Relaxed structures: Er3Si5 on ZnS(001)

The contact is strained to fit the semiconductor's face, in one or more orientations, and the learned potential PET-MAD chose the terminations. DFT then relaxed each cell, with the semiconductor's middle held.

A periodic cell with two interfaces (Er20S37Si26Zn32), relaxed in r2SCAN:
115
Lattice="7.6198 0 0 0 7.6198 0 -0.7327 3.3226 39.8338" pbc="T T T"
S 0 1.905 0.673
S 3.81 1.905 0.673
S 0 5.715 0.673
S 3.81 5.715 0.673
Zn 1.905 1.905 2.021
Zn 5.715 1.905 2.021
Zn 1.905 5.715 2.021
Zn 5.715 5.715 2.021
S 1.905 3.81 3.368
S 5.715 3.81 3.368
S 1.905 7.62 3.368
S 5.715 7.62 3.368
Zn 0 3.81 4.715
Zn 3.81 3.81 4.715
Zn 0 7.62 4.715
Zn 3.81 7.62 4.715
S -0.017 1.905 6.02
S 0 5.711 6.036
S 3.818 1.905 6.082
S 3.819 5.716 6.094
Zn 5.753 1.863 7.45
Zn 1.862 1.956 7.388
Zn 1.872 5.681 7.432
Zn 5.768 5.705 7.456
S 1.592 3.805 8.729
S 6.042 7.611 8.768
S 1.851 7.667 8.801
S 5.708 3.777 8.856
Zn 3.978 7.342 9.322
Zn 3.587 3.582 9.596
S 3.676 5.711 11.078
S 0.251 2.27 11.492
S 3.733 2.162 11.622
Er 1.826 7.761 11.631
Er 5.854 3.953 11.696
S 0.049 5.829 11.845
Er 1.936 4.031 12.877
Zn 4.582 6.652 12.983
Si 7.239 1.707 13.58
Si 4.794 4.424 14.348
Si 2.369 6.903 14.302
Er 4.503 1.647 14.544
Er 7.185 6.554 14.5
Si 1.578 1.419 14.91
Si 6.936 3.67 14.867
Zn 4.306 6.379 15.389
Si 0.22 5.04 16.855
Si 5.498 7.56 16.922
Er -0.202 2.045 17.273
Er 2.338 7.089 17.265
Er 5.031 4.589 17.413
Si 4.185 1.81 17.545
Si 2.166 3.953 17.566
Si -0.254 7.026 18.331
Si 5.477 2.617 19.425
Si 2.952 5.192 19.441
Er 0.066 4.66 19.844
Er 4.985 7.351 19.838
Er 2.616 2.313 20.008
Si -0.203 9.05 20.14
Si 1.782 7.107 20.192
Si 4.913 4.58 20.683
Si 0.544 2.858 22.013
Si 3.175 7.876 21.989
Er 5.313 2.342 22.403
Er 2.624 5.009 22.426
Er 0.281 7.604 22.604
Si 7.029 4.759 22.817
Si 5.076 6.676 22.8
Si 2.492 2.181 23.075
Si 5.835 8.198 24.541
Si 0.807 5.56 24.646
Er 2.933 7.595 24.843
Er 0.391 2.693 24.92
Si 3.607 2.802 25.111
Er 5.525 5.228 25.3
Si 0.053 7.435 25.837
Si 2.423 4.636 26.152
S 6.485 3.347 26.993
Si 3.747 6.258 27.169
Er 5.288 8.621 27.255
Er 1.347 7.017 28.51
Er 0.977 3.369 28.633
S 2.9 9.064 29.545
S 7.018 8.898 29.617
S -0.543 5.277 29.728
S 2.804 5.114 29.849
Zn 4.955 5.205 30.832
Zn 4.946 9.019 30.949
Zn 1.188 8.979 31.215
Zn 1.096 5.206 31.37
S 4.968 3.314 32.298
S 4.962 7.104 32.3
S 1.131 3.238 32.546
S 1.163 7.145 32.571
Zn 3.122 3.317 33.767
Zn 6.79 3.31 33.785
Zn 3.145 7.133 33.786
Zn 6.795 7.141 33.78
S 3.077 5.227 35.119
S 6.887 5.227 35.119
S 3.077 9.037 35.119
S 6.887 9.037 35.119
Zn 1.172 5.227 36.466
Zn 4.982 5.227 36.466
Zn 1.172 9.037 36.466
Zn 4.982 9.037 36.466
S 1.172 3.323 37.813
S 4.982 3.323 37.813
S 1.172 7.132 37.813
S 4.982 7.132 37.813
Zn 3.077 3.323 39.16
Zn 6.887 3.323 39.16
Zn 3.077 7.132 39.16
Zn 6.887 7.132 39.16
